Relaxed structures: Zn0.0625Cd0.9375Se/Cd0.3125Mg0.6875Se on Zn0.375Cd0.625Se(001)

Each layer is strained to the substrate's lattice, and an alloy is one quasirandom cell.

A superlattice of the two layers (Cd31Mg15Se48Zn2), relaxed in r2SCAN:
96
Lattice="8.4004 0 0 0 8.4004 0 0 0 37.0688" pbc="T T T"
Cd 0.008 4.215 0.761
Cd 4.191 4.216 0.776
Zn 0.005 8.396 0.774
Cd 4.191 8.386 0.781
Se 1.984 8.392 2.247
Se 6.411 8.399 2.227
Se 6.301 4.203 2.34
Se 2.097 4.207 2.362
Cd 2.083 2.067 3.889
Cd 6.317 2.068 3.88
Cd 2.081 6.333 3.905
Cd 6.317 6.333 3.886
Se 4.202 2.092 5.468
Se 8.397 2.098 5.497
Se 4.205 6.308 5.475
Se 8.394 6.302 5.506
Cd 4.202 0.002 7.075
Cd 8.399 0.002 7.085
Cd 4.202 4.198 7.083
Cd 8.399 4.198 7.09
Se 2.1 0 8.664
Se 6.3 0.001 8.667
Se 2.093 4.2 8.693
Se 6.308 4.2 8.695
Cd 2.067 2.083 10.276
Cd 6.334 2.083 10.277
Cd 2.068 6.318 10.276
Cd 6.334 6.317 10.277
Se 4.201 2.1 11.814
Se 4.201 6.301 11.816
Se 0 1.983 11.929
Se 0 6.417 11.931
Cd 4.204 0.001 13.403
Zn 8.4 0.001 13.404
Cd 4.203 4.2 13.391
Cd 8.399 4.199 13.379
Se 1.993 0.005 14.861
Se 6.41 0.002 14.87
Se 2.1 4.195 14.962
Se 6.302 4.197 14.972
Cd 2.092 2.071 16.514
Cd 6.309 2.071 16.523
Cd 2.094 6.33 16.496
Cd 6.31 6.329 16.514
Se 0.005 2.094 18.12
Se 4.196 2.133 18.116
Se 0.011 6.306 18.103
Se 4.193 6.263 18.1
Mg 4.183 4.203 19.633
Cd 0.018 4.205 19.699
Cd 0.021 8.394 19.702
Cd 4.186 8.393 19.663
Se 2.174 4.2 21.236
Se 6.229 4.253 21.177
Se 6.293 8.353 21.25
Se 2.113 0 21.308
Mg 2.106 2.118 22.735
Cd 6.289 2.123 22.747
Mg 2.11 6.283 22.741
Mg 6.295 6.282 22.733
Se 4.21 6.297 24.218
Se 8.395 6.293 24.204
Se 0.054 2.107 24.271
Se 4.14 2.104 24.288
Mg 4.209 4.221 25.715
Mg 8.39 4.219 25.714
Mg 4.21 8.381 25.712
Mg 8.391 8.381 25.71
Se 6.298 4.202 27.198
Se 2.101 4.27 27.155
Se 2.105 8.338 27.166
Se 6.295 8.395 27.208
Cd 2.121 2.109 28.679
Mg 6.284 2.104 28.677
Mg 2.117 6.296 28.702
Mg 6.283 6.292 28.689
Se 0.001 6.291 30.122
Se 8.348 2.107 30.177
Se 4.257 2.166 30.244
Se 4.198 6.227 30.189
Cd 0.009 8.38 31.729
Cd 4.195 8.38 31.727
Cd 0.002 4.218 31.761
Mg 4.189 4.215 31.785
Se 2.132 4.206 33.335
Se 6.259 4.267 33.304
Se 6.305 8.336 33.308
Se 2.098 8.396 33.336
Mg 2.069 2.092 34.792
Cd 6.322 2.096 34.817
Mg 2.075 6.31 34.815
Mg 6.327 6.309 34.844
Se 4.194 6.3 36.237
Se 4.134 2.102 36.281
Se 0.008 6.416 36.345
Se 0.054 1.991 36.382
